Relaxed surfaces of CoCuSn2Zr2 (I-42d)

Miller indices refer to the conventional cell with roughly a = 6.1 Å, c = 12.3 Å. A slab's termination, or an adsorbate's site, needn't be the most stable one. Unless it was free, the lattice is the bulk crystal's, which may come from another functional.

A (112) slab (6 Co, 6 Cu, 12 Sn and 12 Zr atoms), relaxed in r2SCAN+rVV10 with the first 12 atoms held:
36
Lattice="7.4954 0 0 0 8.6718 0 0 0 23.8922" pbc="T T F"
Sn 4.978 0.004 11.043
Sn 1.23 2.164 11.043
Sn 4.982 4.332 11.037
Sn 1.234 6.508 11.037
Co 2.479 0 11.924
Co 6.227 2.168 11.924
Cu 2.479 4.336 11.924
Cu 6.227 6.504 11.924
Zr 0.011 0.058 12.761
Zr 3.759 2.11 12.761
Zr 7.44 4.278 12.855
Zr 3.692 6.562 12.855
Sn 3.761 2.222 7.696
Sn 7.453 4.381 7.672
Sn 3.706 6.458 7.672
Sn 0.013 8.618 7.696
Cu 4.983 0.004 8.301
Cu 1.235 2.164 8.301
Co 4.985 4.339 8.419
Co 1.237 6.501 8.419
Zr 2.48 4.365 9.221
Zr 6.228 6.474 9.221
Zr 6.227 2.208 9.288
Zr 2.479 8.631 9.288
Sn 2.443 0.011 14.58
Sn 6.191 2.156 14.58
Sn 2.506 4.327 14.571
Sn 6.254 6.513 14.571
Co 7.491 4.327 15.482
Co 3.743 6.513 15.482
Cu 7.46 0.006 15.575
Cu 3.712 2.162 15.575
Zr 1.148 2.293 16.27
Zr 5.035 4.43 16.252
Zr 1.287 6.41 16.252
Zr 4.896 8.547 16.27

A (100) slab (8 Co, 8 Cu, 16 Sn and 16 Zr atoms), relaxed in r2SCAN+rVV10:
48
Lattice="6.1319 0 0 0 12.2279 0 0 0 27.2638" pbc="T T F"
Cu 0.043 6.101 7.677
Co 6.062 0.052 7.808
Sn 1.63 1.577 8.931
Sn 4.619 4.533 8.935
Sn 1.568 7.714 8.918
Sn 4.474 10.628 8.941
Zr 4.68 1.451 9.043
Zr 1.705 4.614 9.12
Zr 1.36 10.686 9.098
Zr 4.553 7.67 9.158
Cu 0.03 3.063 10.565
Co 3.054 6.109 10.58
Co 6.115 9.168 10.592
Cu 3.054 12.221 10.578
Zr 1.518 7.637 11.989
Sn 4.597 1.532 12.119
Sn 1.54 4.582 12.128
Zr 4.524 4.589 12.081
Sn 4.589 7.643 12.119
Sn 1.531 10.7 12.12
Zr 4.683 10.705 12.076
Zr 1.529 1.528 12.167
Co 0 0.001 13.641
Co 3.066 3.056 13.623
Cu 6.127 6.116 13.635
Cu 3.061 9.169 13.629
Sn 1.531 1.525 15.145
Zr 4.595 1.529 15.097
Sn 4.597 4.585 15.144
Sn 1.523 7.641 15.144
Sn 4.606 10.703 15.136
Zr 1.617 4.58 15.187
Zr 1.458 10.696 15.183
Zr 4.584 7.648 15.275
Cu 6.12 3.064 16.686
Co 3.049 6.117 16.672
Co 6.12 9.176 16.683
Cu 3.096 12.221 16.699
Zr 1.487 7.614 18.105
Zr 4.771 10.671 18.143
Zr 1.614 1.605 18.221
Zr 4.426 4.599 18.166
Sn 4.696 1.48 18.333
Sn 1.408 4.657 18.322
Sn 4.634 7.571 18.346
Sn 1.553 10.752 18.329
Co 2.996 3.005 19.456
Cu 3.109 9.184 19.587

A (101) slab (4 Co, 4 Cu, 8 Sn and 8 Zr atoms), relaxed in r2SCAN+rVV10 with the first 9 atoms held:
24
Lattice="6.1319 0 0 -3.066 6.8396 0 0 0 25.2775" pbc="T T F"
Co 0 6.824 10.926
Zr 1.533 4.807 11.538
Sn -1.533 4.772 11.606
Cu 0 2.717 12.296
Zr 1.615 0.663 12.981
Sn 4.594 0.663 12.981
Cu 3.066 5.449 13.666
Sn 1.533 3.393 14.356
Zr 4.599 3.359 14.425
Sn -1.524 3.449 7.473
Zr 1.575 3.637 7.696
Cu 0.02 1.427 8.211
Sn 1.581 6.246 8.832
Zr -1.461 6.045 8.941
Co 3.025 4.095 9.598
Sn 1.576 2.006 10.237
Zr 4.538 2.043 10.234
Co 2.99 1.317 15.032
Zr 1.357 6.176 15.674
Sn -1.596 6.049 15.84
Co -0.059 4.001 16.237
Zr 1.487 1.983 16.91
Sn 4.408 2.16 17.266
Cu 5.916 0.057 17.712

A (102) slab (10 Co, 10 Cu, 20 Sn and 20 Zr atoms), relaxed in r2SCAN+rVV10:
60
Lattice="6.1319 0 0 0 17.3183 0 0 0 23.7746" pbc="T T F"
Sn 1.468 4.411 7.385
Sn 1.474 8.65 7.426
Sn 1.571 17.315 7.443
Sn 1.612 12.961 7.508
Zr 4.724 0.019 7.645
Cu 3.029 2.217 7.564
Zr 4.502 4.477 7.606
Zr 4.46 8.655 7.629
Cu 3.078 15.14 7.583
Zr 4.668 12.868 7.664
Co 3.095 6.535 7.769
Co 3.077 10.794 7.778
Co 6.057 0.005 9.66
Zr 1.549 2.116 9.729
Sn 4.617 2.203 9.693
Cu 0.009 4.345 9.702
Zr 1.675 6.506 9.732
Cu 0.009 8.651 9.749
Zr 1.569 10.855 9.652
Co 6.083 12.989 9.698
Zr 1.444 15.145 9.669
Sn 4.61 15.128 9.696
Sn 4.65 6.517 9.804
Sn 4.639 10.797 9.789
Sn 1.515 0 11.842
Zr 4.571 0.054 11.775
Co 3.076 2.159 11.835
Cu 3.053 15.147 11.846
Sn 1.522 4.323 11.887
Zr 4.499 4.323 11.887
Co 3.076 6.487 11.939
Sn 1.515 8.647 11.932
Cu 3.053 10.818 11.928
Sn 1.516 12.982 11.887
Zr 4.653 12.982 11.887
Zr 4.571 8.593 11.999
Zr 1.675 2.14 14.042
Sn 4.65 2.129 13.971
Zr 1.549 6.53 14.046
Sn 4.639 15.168 13.985
Cu 0.009 17.314 14.026
Cu 0.009 4.302 14.072
Sn 4.617 6.443 14.082
Co 6.057 8.641 14.115
Zr 1.444 10.82 14.106
Sn 4.61 10.837 14.078
Co 6.083 12.976 14.076
Zr 1.569 15.109 14.123
Co 3.095 2.111 16.005
Co 3.077 15.171 15.996
Zr 4.724 8.628 16.13
Zr 4.668 13.096 16.111
Zr 4.46 17.309 16.145
Zr 4.502 4.169 16.168
Cu 3.029 6.43 16.21
Cu 3.078 10.825 16.191
Sn 1.571 8.649 16.332
Sn 1.612 13.004 16.267
Sn 1.474 17.315 16.349
Sn 1.468 4.235 16.39

A (101) slab (4 Co, 4 Cu, 8 Sn and 8 Zr atoms), relaxed in r2SCAN+rVV10 with the first 9 atoms held:
24
Lattice="6.1319 0 0 -3.066 6.8396 0 0 0 25.2729" pbc="T T F"
Cu 0 5.465 10.921
Zr 1.615 3.412 11.606
Sn 4.594 3.412 11.606
Cu 0 1.358 12.292
Zr -1.533 6.108 13.05
Sn 1.533 6.142 12.981
Co 3.066 4.091 13.662
Sn 1.538 2.037 14.347
Zr 4.517 2.037 14.347
Sn 4.526 2.021 7.418
Zr 1.499 2.128 7.725
Co 6.084 0.102 8.337
Zr -1.631 4.699 8.849
Sn 1.487 4.844 8.76
Co 3.027 2.754 9.568
Zr 4.64 0.718 10.138
Sn 1.57 0.647 10.258
Co -0.055 6.815 15.016
Zr 1.52 4.83 15.608
Sn -1.513 4.679 15.779
Cu 0.027 2.672 16.395
Zr 1.649 0.574 16.938
Sn 4.542 0.752 17.229
Cu 2.976 5.498 17.689

A (103) slab (8 Co, 8 Cu, 16 Sn and 16 Zr atoms), relaxed in r2SCAN+rVV10 with the first 18 atoms held:
48
Lattice="6.1319 0 0 -3.066 11.0445 0 0 0 28.1507" pbc="T T F"
Zr 1.615 1.262 11.74
Sn 4.594 1.262 11.74
Cu 0 3.385 12.165
Zr 1.533 5.575 12.544
Sn 4.599 5.512 12.586
Co 0 7.63 13.013
Sn -1.528 9.753 13.437
Zr 1.451 9.753 13.437
Co 3.066 0.831 13.862
Sn 1.533 2.95 14.289
Zr 4.599 2.886 14.331
Cu 3.066 5.077 14.71
Zr -1.451 7.2 15.135
Sn 1.528 7.2 15.135
Cu 3.066 9.322 15.559
Zr 1.533 0.469 15.938
Sn 4.599 0.405 15.98
Co 0 2.523 16.408
Sn 4.592 2.116 7.438
Zr 1.57 1.96 7.705
Cu 0.008 4.206 7.958
Sn -1.481 6.385 8.253
Zr 1.683 6.34 8.445
Cu 0.053 8.475 8.789
Sn -1.507 10.52 9.136
Zr 1.546 10.768 9.151
Co 3.035 1.704 9.648
Zr 4.525 3.838 10.023
Sn 1.549 3.813 10.059
Co 3.011 5.942 10.455
Zr -1.515 7.983 10.918
Sn 1.559 8.089 10.895
Cu 3.079 10.19 11.302
Sn 4.635 4.63 16.84
Zr 1.468 4.661 16.85
Co -0.04 6.75 17.27
Sn -1.491 8.897 17.642
Zr 1.571 8.837 17.763
Cu -0.001 11.024 18.101
Zr 4.752 2.037 18.513
Sn 1.617 2.188 18.556
Cu 3.135 4.252 18.941
Zr -1.458 6.438 19.294
Sn 1.606 6.322 19.442
Co 3.023 8.525 19.609
Zr -1.748 10.651 20.089
Sn 1.391 10.518 20.41
Co -0.006 1.483 20.451

A (301) slab (24 Co, 24 Cu, 48 Sn and 48 Zr atoms), relaxed in r2SCAN+rVV10:
144
Lattice="6.1319 0 0 0 37.1925 0 0 0 27.096" pbc="T T F"
Sn 1.592 10.877 7.535
Zr 4.688 11.016 7.683
Sn 1.446 32.374 7.929
Co 3.041 2.901 8.028
Sn 4.581 13.867 7.975
Co 6.106 21.425 8.001
Zr 1.513 13.807 8.19
Zr 4.514 32.606 8.196
Cu 0.065 6.105 8.315
Cu 3.122 24.558 8.287
Sn 4.566 35.511 8.446
Sn 1.444 16.783 8.485
Zr 4.461 16.699 8.59
Zr 1.469 35.267 8.554
Cu 3.154 9.116 8.793
Cu 0.029 27.671 8.767
Sn 1.411 1.156 8.914
Sn 4.456 19.715 8.9
Zr 4.492 1.294 9.017
Zr 1.411 19.805 9.008
Sn 4.659 4.314 9.405
Co 6.108 12.093 9.368
Sn 1.572 22.855 9.364
Co 3.095 30.829 9.375
Zr 4.757 22.764 9.532
Zr 1.702 4.255 9.571
Sn 4.63 25.89 9.838
Co 6.112 33.73 9.814
Co 3.065 15.07 9.86
Sn 1.635 7.335 9.954
Zr 4.653 7.291 10.15
Zr 1.563 25.889 10.095
Cu 6.072 18.044 10.306
Cu 3.026 36.685 10.29
Sn 1.585 28.95 10.369
Zr 4.531 28.906 10.517
Zr 1.506 10.296 10.557
Sn 4.659 10.298 10.611
Cu 3.032 21.065 10.741
Cu 6.126 2.507 10.759
Zr 1.6 31.949 10.913
Zr 4.586 13.335 11.003
Sn 1.529 13.308 11.119
Sn 4.664 31.928 11.067
Co 0.007 24.106 11.219
Co 3.088 5.513 11.285
Zr 4.655 34.945 11.539
Zr 1.588 16.317 11.573
Sn 4.569 16.319 11.608
Sn 1.514 34.939 11.572
Co 3.092 27.133 11.718
Co 0.036 8.534 11.818
Sn 4.587 0.748 12.047
Sn 1.497 19.325 12.049
Zr 1.519 0.741 12.113
Zr 4.563 19.32 12.105
Cu 0.04 30.15 12.254
Cu 3.083 11.558 12.362
Sn 1.538 3.757 12.541
Zr 4.521 3.762 12.505
Sn 4.578 22.347 12.501
Zr 1.428 22.358 12.46
Cu 3.079 33.179 12.811
Cu 6.121 14.568 12.865
Zr 4.61 25.392 12.86
Zr 1.557 6.797 12.95
Sn 1.545 25.374 12.988
Sn 4.622 6.778 13.064
Co 3.034 17.587 13.322
Co 6.121 36.191 13.304
Zr 1.645 28.397 13.474
Sn 4.625 28.394 13.505
Sn 1.559 9.792 13.591
Zr 4.711 9.788 13.622
Co 3.055 1.994 13.792
Co 6.1 20.599 13.774
Sn 1.556 31.408 14.032
Sn 4.611 12.811 14.108
Zr 4.623 31.388 14.146
Zr 1.544 12.793 14.236
Cu 3.055 23.617 14.231
Cu 0.013 5.007 14.285
Sn 1.512 15.838 14.595
Zr 4.493 15.827 14.636
Zr 1.455 34.424 14.591
Sn 4.604 34.428 14.555
Cu 0.017 26.628 14.734
Cu 3.106 8.036 14.842
Sn 1.521 0.245 15.049
Zr 4.585 0.252 14.983
Zr 1.497 18.866 14.991
Sn 4.563 18.861 15.047
Co 3.102 29.651 15.278
Co 0.026 11.053 15.378
Sn 4.58 3.247 15.524
Sn 1.503 21.867 15.488
Zr 4.654 21.869 15.523
Zr 1.59 3.241 15.557
Co 0.022 32.673 15.811
Co 3.073 14.079 15.877
Sn 1.598 6.258 16.029
Sn 4.595 24.878 15.977
Zr 1.52 24.851 16.093
Zr 4.666 6.237 16.183
Cu 3.06 35.678 16.337
Cu 6.098 17.121 16.355
Sn 1.593 27.888 16.485
Zr 4.572 27.89 16.539
Zr 1.465 9.28 16.579
Sn 4.651 9.236 16.727
Cu 6.092 1.501 16.806
Cu 3.006 20.142 16.79
Zr 1.587 30.894 16.946
Zr 4.629 12.297 17.001
Sn 4.701 30.851 17.142
Co -0.001 23.116 17.236
Co 3.046 4.456 17.282
Sn 1.564 12.296 17.258
Zr 4.768 33.931 17.525
Zr 1.691 15.422 17.564
Co 0.029 7.356 17.721
Sn 4.638 15.331 17.732
Co 3.042 26.093 17.728
Sn 1.593 33.871 17.691
Zr 4.476 18.38 18.088
Zr 1.426 36.892 18.079
Sn 1.39 18.471 18.196
Sn 4.476 37.029 18.182
Cu 3.095 10.514 18.329
Cu 0.088 29.07 18.303
Zr 4.535 2.919 18.542
Zr 1.395 21.487 18.506
Sn 4.51 21.403 18.611
Sn 1.5 2.674 18.65
Cu 0.056 13.627 18.809
Cu 3.13 32.081 18.781
Zr 1.448 5.58 18.9
Zr 4.579 24.379 18.906
Co 3.04 16.761 19.095
Sn 1.515 24.318 19.121
Co 6.107 35.284 19.068
Sn 4.512 5.812 19.167
Zr 1.622 27.17 19.413
Sn 4.658 27.308 19.561

A (100) slab (8 Co, 8 Cu, 16 Sn and 16 Zr atoms), relaxed in r2SCAN+rVV10 with the first 24 atoms held:
48
Lattice="6.1319 0 0 0 12.2279 0 0 0 25.8127" pbc="T T F"
Sn 1.538 4.585 10.648
Zr 4.517 4.585 10.648
Zr 1.533 7.642 10.566
Sn 4.599 7.642 10.643
Sn 1.528 10.699 10.648
Zr 4.681 10.699 10.648
Zr 1.533 1.528 10.73
Sn 4.599 1.528 10.653
Co 0 0 12.181
Co 3.066 3.057 12.181
Cu 0 6.114 12.181
Cu 3.066 9.171 12.181
Zr 4.599 1.528 13.632
Sn 1.533 1.528 13.709
Zr 1.615 4.585 13.714
Sn 4.594 4.585 13.714
Sn 1.533 7.642 13.719
Zr 1.451 10.699 13.714
Sn 4.604 10.699 13.714
Zr 4.599 7.642 13.796
Cu 3.066 0 15.247
Cu 0 3.057 15.247
Co 3.066 6.114 15.247
Co 0 9.171 15.247
Sn 1.533 1.528 7.508
Sn 4.638 4.601 7.511
Sn 1.533 7.642 7.479
Sn 4.56 10.684 7.511
Zr 4.599 1.528 7.601
Zr 1.625 4.677 7.643
Zr 1.441 10.607 7.643
Zr 4.599 7.642 7.686
Cu 0.008 3.059 9.115
Co 3.048 6.109 9.137
Co 0.018 9.175 9.137
Cu 3.058 12.226 9.115
Zr 4.429 4.568 16.735
Zr 1.533 7.642 16.66
Zr 4.769 10.717 16.735
Zr 1.533 1.528 16.807
Sn 4.599 1.528 16.84
Sn 1.475 4.595 16.85
Sn 4.599 7.642 16.869
Sn 1.591 10.69 16.85
Co 0.025 0.007 18.076
Co 3.041 3.05 18.076
Cu 6.093 6.104 18.249
Cu 3.105 9.181 18.249

A (101) slab (8 Co, 8 Cu, 16 Sn and 16 Zr atoms), relaxed in r2SCAN+rVV10:
48
Lattice="6.1319 0 0 0 13.6792 0 0 0 25.9626" pbc="T T F"
Sn 1.501 10.273 7.488
Zr 4.585 10.442 7.702
Cu 3.064 8.228 8.235
Cu 6.094 1.382 8.26
Sn 1.634 6.121 8.841
Sn 4.531 13.076 8.769
Zr 4.681 6.075 8.981
Zr 1.546 12.897 8.972
Co 6.053 10.952 9.59
Co 3.12 4.148 9.716
Sn 1.574 2.087 10.127
Zr 1.445 8.869 10.22
Zr 4.515 2.019 10.298
Sn 4.608 8.856 10.255
Co 6.103 6.83 10.899
Co 3.042 13.656 10.925
Zr 1.585 4.794 11.524
Zr 4.566 11.672 11.52
Sn 4.662 4.772 11.645
Sn 1.511 11.599 11.627
Cu 0.037 2.702 12.283
Cu 3.053 9.555 12.295
Zr 1.61 0.665 12.96
Sn 4.596 0.667 13
Sn 1.531 7.499 12.963
Zr 4.676 7.501 13.003
Cu 3.103 5.463 13.68
Cu 6.119 12.289 13.668
Sn 1.596 3.394 14.317
Sn 4.577 10.246 14.336
Zr 4.651 3.372 14.439
Zr 1.5 10.173 14.443
Co 6.108 8.189 15.038
Co 3.037 1.336 15.063
Zr 1.449 6.147 15.665
Sn 1.542 12.989 15.707
Zr 4.511 12.975 15.743
Sn 4.64 6.078 15.836
Co 0.054 4.018 16.247
Co 2.987 10.893 16.372
Zr 1.615 2.091 16.981
Zr 4.612 8.948 16.991
Sn 4.7 2.045 17.122
Sn 1.465 8.769 17.194
Cu 3.028 6.783 17.703
Cu 6.13 13.617 17.727
Zr 1.519 11.403 18.26
Sn 4.567 11.572 18.475

A (301) slab (12 Co, 12 Cu, 24 Sn and 24 Zr atoms), relaxed in r2SCAN+rVV10 with the first 27 atoms held:
72
Lattice="6.1319 0 0 -3.066 18.5963 0 0 0 26.844" pbc="T T F"
Co 3.066 5.525 11.28
Sn -1.538 16.33 11.532
Zr 1.615 16.33 11.532
Co 0 8.54 11.784
Sn 4.599 0.748 12.041
Zr 1.533 0.736 12.117
Cu 3.066 11.555 12.288
Sn 1.538 3.764 12.54
Zr 4.517 3.764 12.54
Cu 0 14.57 12.792
Zr 1.533 6.793 12.963
Sn 4.599 6.78 13.039
Co 3.066 17.585 13.296
Zr -1.451 9.795 13.548
Sn 1.528 9.795 13.548
Co 3.066 2.004 13.8
Sn -1.533 12.809 14.057
Zr 1.533 12.796 14.133
Cu 0 5.019 14.304
Zr -1.615 15.825 14.556
Sn 1.538 15.825 14.556
Cu 3.066 8.034 14.808
Zr 4.599 0.257 14.979
Sn 1.533 0.245 15.055
Co 0 11.05 15.312
Zr 1.615 3.259 15.564
Sn 4.594 3.259 15.564
Sn 1.573 10.896 7.485
Zr -1.472 11.045 7.631
Sn -1.543 13.903 7.918
Co 3.075 2.886 8.035
Zr 1.52 13.833 8.127
Cu 0.064 6.076 8.312
Sn 1.465 16.825 8.444
Zr -1.652 16.743 8.542
Cu 3.125 9.119 8.748
Sn 1.42 1.176 8.918
Zr 4.507 1.265 9.01
Co -0.038 12.106 9.309
Sn 4.662 4.299 9.431
Zr 1.706 4.255 9.569
Co 3.075 15.092 9.801
Sn 1.617 7.336 9.947
Zr 4.631 7.287 10.121
Cu -0.031 18.077 10.28
Sn -1.489 10.3 10.544
Zr 1.482 10.3 10.506
Cu -0.003 2.505 10.771
Zr -1.549 13.341 10.946
Sn 1.529 13.321 11.042
Co 3.075 14.069 15.81
Sn 1.581 6.271 16.036
Zr 4.644 6.257 16.174
Cu -0.009 17.097 16.322
Zr 1.44 9.292 16.54
Sn -1.504 9.246 16.671
Cu -0.028 1.513 16.811
Zr -1.514 12.29 16.948
Sn 1.554 12.299 17.165
Co 3.041 4.476 17.293
Zr 1.698 15.398 17.526
Co 0.008 7.382 17.709
Sn -1.489 15.303 17.663
Zr -1.627 18.324 18.086
Sn 1.416 18.458 18.186
Cu 3.077 10.528 18.282
Zr 4.536 2.939 18.56
Sn 1.498 2.698 18.661
Cu 0.053 13.598 18.76
Zr 1.431 5.607 18.905
Co 3.041 16.701 19.067
Sn 4.499 5.839 19.167

A (201) slab (14 Co, 14 Cu, 28 Sn and 28 Zr atoms), relaxed in r2SCAN+rVV10:
84
Lattice="6.1319 0 0 0 25.2127 0 0 0 25.3986" pbc="T T F"
Sn 4.493 1.803 7.477
Zr 1.437 2.018 7.768
Cu 3.052 22.307 7.935
Co 6.114 9.444 8.139
Sn 4.602 17.468 8.146
Zr 4.533 4.634 8.344
Sn 1.493 4.881 8.257
Zr 1.568 17.657 8.317
Cu 3.132 12.59 8.613
Co 0.011 0.161 8.798
Sn 1.482 20.472 8.832
Sn 4.482 7.656 8.939
Zr 1.431 7.784 9.036
Zr 4.634 20.349 9.06
Cu 0.06 15.624 9.27
Co 3.04 3.012 9.477
Sn 1.593 10.756 9.626
Sn 4.633 23.402 9.635
Zr 4.767 10.688 9.76
Zr 1.442 23.38 9.776
Co 3.025 18.587 10.07
Cu 6.092 5.913 10.194
Sn 4.688 13.745 10.313
Zr 4.657 1.144 10.421
Zr 1.563 13.686 10.499
Sn 1.59 1.122 10.576
Co 0.008 21.515 10.823
Cu 3.065 8.87 10.865
Sn 1.577 16.675 11.147
Zr 4.547 16.675 11.103
Zr 1.59 4.089 11.304
Sn 4.579 4.074 11.329
Co 0.008 11.826 11.548
Cu 3.097 24.456 11.608
Zr 1.531 19.695 11.814
Sn 4.603 19.651 11.925
Sn 1.533 7.035 12.026
Zr 4.597 7.017 12.129
Co 3.068 14.8 12.23
Cu 0.012 2.222 12.417
Zr 1.454 10.005 12.699
Sn 4.6 10.005 12.699
Sn 1.551 22.612 12.699
Zr 4.705 22.612 12.699
Cu 0.012 17.788 12.982
Co 3.068 5.211 13.168
Zr 4.597 12.994 13.269
Sn 1.533 12.975 13.372
Sn 4.603 0.359 13.474
Zr 1.531 0.315 13.585
Cu 3.097 20.767 13.79
Co 0.008 8.184 13.851
Zr 1.59 15.922 14.094
Sn 4.579 15.936 14.069
Sn 1.577 3.335 14.252
Zr 4.547 3.336 14.295
Cu 3.065 11.141 14.534
Co 0.008 23.708 14.575
Sn 1.59 18.889 14.822
Zr 1.563 6.324 14.899
Zr 4.657 18.867 14.978
Sn 4.688 6.265 15.086
Cu 6.092 14.098 15.204
Co 3.025 1.424 15.328
Zr 4.767 9.322 15.639
Zr 1.442 21.844 15.622
Sn 1.593 9.255 15.773
Sn 4.633 21.821 15.764
Co 3.04 16.998 15.921
Cu 0.06 4.387 16.129
Zr 4.634 24.875 16.339
Zr 1.431 12.227 16.363
Sn 4.482 12.354 16.46
Co 0.011 19.849 16.601
Sn 1.482 24.752 16.566
Cu 3.132 7.421 16.785
Zr 1.568 2.353 17.082
Sn 1.493 15.129 17.142
Zr 4.533 15.377 17.055
Sn 4.602 2.543 17.253
Co 6.114 10.566 17.259
Cu 3.052 22.916 17.463
Zr 1.437 17.992 17.63
Sn 4.493 18.207 17.922

A (110) slab (6 Co, 6 Cu, 12 Sn and 12 Zr atoms), relaxed in r2SCAN+rVV10:
36
Lattice="7.4954 0 0 -2.4789 7.0736 0 0 0 25.9555" pbc="T T F"
Sn 0.003 2.694 7.43
Sn 2.487 6.187 7.439
Cu 7.464 0.028 7.597
Zr 4.888 4.384 7.6
Zr 2.558 0.947 7.689
Co 2.562 3.54 7.752
Zr 1.337 4.463 9.649
Co 3.706 0.027 9.704
Zr 6.229 0.808 9.745
Cu -1.226 3.53 9.711
Sn -1.216 6.163 9.714
Sn 3.793 2.63 9.793
Zr 2.449 0.826 11.835
Sn 0.002 2.643 11.88
Cu 2.51 3.532 11.915
Sn 2.519 6.192 11.882
Co -2.473 7.061 11.893
Zr 5.049 4.471 11.955
Zr 6.288 0.934 14
Cu 1.27 7.069 14.04
Sn 3.758 2.655 14.073
Co -1.234 3.524 14.063
Zr 1.21 4.363 14.121
Sn -1.237 6.18 14.076
Sn 0.023 2.627 16.241
Zr 4.989 4.345 16.21
Sn 2.554 6.167 16.163
Cu -2.465 7.067 16.245
Zr 2.576 0.926 16.306
Co 2.467 3.564 16.252
Co 3.801 0.003 18.203
Zr 1.318 4.483 18.267
Zr 6.127 0.847 18.355
Cu 6.224 3.564 18.358
Sn 3.727 2.65 18.516
Sn -1.236 6.231 18.526

A (201) slab (14 Co, 14 Cu, 28 Sn and 28 Zr atoms), relaxed in r2SCAN+rVV10 with the first 34 atoms held:
84
Lattice="6.1319 0 0 0 25.2127 0 0 0 26.1471" pbc="T T F"
Zr 1.615 4.075 11.212
Sn 4.594 4.075 11.212
Sn 1.538 16.681 11.212
Zr 4.517 16.681 11.212
Co 0 11.861 11.584
Cu 3.066 24.467 11.584
Zr 1.533 19.666 11.876
Sn 1.533 7.039 11.961
Zr 4.599 7.02 12.035
Sn 4.599 19.648 11.951
Cu 0 2.22 12.328
Co 3.066 14.826 12.328
Zr 1.451 10.005 12.699
Sn 4.604 10.005 12.699
Sn 1.528 22.612 12.699
Zr 4.681 22.612 12.699
Co 3.066 5.185 13.071
Cu 0 17.791 13.071
Sn 4.599 0.363 13.448
Sn 1.533 12.972 13.438
Zr 4.599 12.99 13.363
Zr 1.533 0.344 13.522
Co 0 8.15 13.815
Cu 3.066 20.756 13.815
Sn 1.538 3.329 14.186
Zr 4.517 3.329 14.186
Zr 1.615 15.936 14.186
Sn 4.594 15.936 14.186
Cu 3.066 11.115 14.558
Co 0 23.721 14.558
Zr 1.533 6.314 14.85
Sn 4.599 6.296 14.925
Sn 1.533 18.9 14.935
Zr 4.599 18.881 15.009
Sn 4.454 1.802 7.41
Zr 1.387 2.027 7.718
Co 6.108 9.497 8.126
Sn 1.488 4.896 8.17
Zr 4.519 4.638 8.255
Co 6.066 0.124 8.748
Cu 3.113 12.562 8.682
Sn 4.481 7.678 8.87
Sn 1.465 20.319 8.927
Zr 1.437 7.802 8.983
Zr 4.564 20.485 9.151
Co 3.019 3.004 9.393
Cu 0.037 15.592 9.404
Sn 1.575 10.773 9.642
Sn 4.544 23.369 9.606
Zr 1.428 23.256 9.727
Zr 4.763 10.672 9.769
Cu 6.1 5.92 10.109
Co 3.04 18.647 10.225
Zr 4.637 1.121 10.356
Sn 4.617 13.734 10.367
Sn 1.566 1.075 10.492
Zr 1.546 13.708 10.592
Cu 3.058 8.883 10.84
Co 6.09 21.516 10.85
Co 3.015 1.467 15.287
Cu 6.101 14.091 15.29
Zr 4.769 9.291 15.632
Zr 1.474 21.867 15.685
Sn 4.637 21.884 15.662
Sn 1.592 9.232 15.762
Cu 0.007 4.431 16.034
Co 3.077 17.03 16.014
Zr 4.586 24.876 16.301
Zr 1.446 12.219 16.418
Sn 4.488 12.295 16.516
Sn 1.557 24.761 16.502
Cu 3.109 7.36 16.746
Co 6.086 19.968 16.749
Zr 1.65 2.496 17.025
Zr 4.477 15.281 17.129
Sn 1.464 15.195 17.223
Sn 4.538 2.726 17.275
Co 0.01 10.523 17.269
Cu 3.097 22.904 17.539
Zr 1.528 18.151 17.79
Sn 4.594 18.057 17.983
Cu 6.051 0.793 18.17
Zr 4.636 20.877 18.496
Sn 1.558 21.025 18.66

A (001) slab (4 Co, 4 Cu, 8 Sn and 8 Zr atoms), relaxed in r2SCAN+rVV10 with the first 10 atoms held:
24
Lattice="6.1319 0 0 0 6.1319 0 0 0 27.2279" pbc="T T F"
Sn 1.528 1.533 12.085
Zr 4.681 1.533 12.085
Zr 1.451 4.599 12.085
Sn 4.604 4.599 12.085
Cu 3.066 0 13.614
Co 0 3.066 13.614
Sn 4.599 1.538 15.142
Zr 1.533 1.615 15.142
Zr 4.599 4.517 15.142
Sn 1.533 4.594 15.142
Cu 0 3.066 7.696
Sn 4.563 1.542 8.932
Sn 1.569 4.59 8.932
Zr 1.541 1.355 9.102
Zr 4.591 4.777 9.102
Cu 3.066 3.066 10.543
Co 0 0 10.578
Co 3.066 3.066 16.639
Cu 0 0 16.678
Zr 4.423 1.513 18.144
Zr 1.709 4.619 18.144
Sn 1.423 1.615 18.294
Sn 4.709 4.517 18.294
Co 3.066 0 19.415
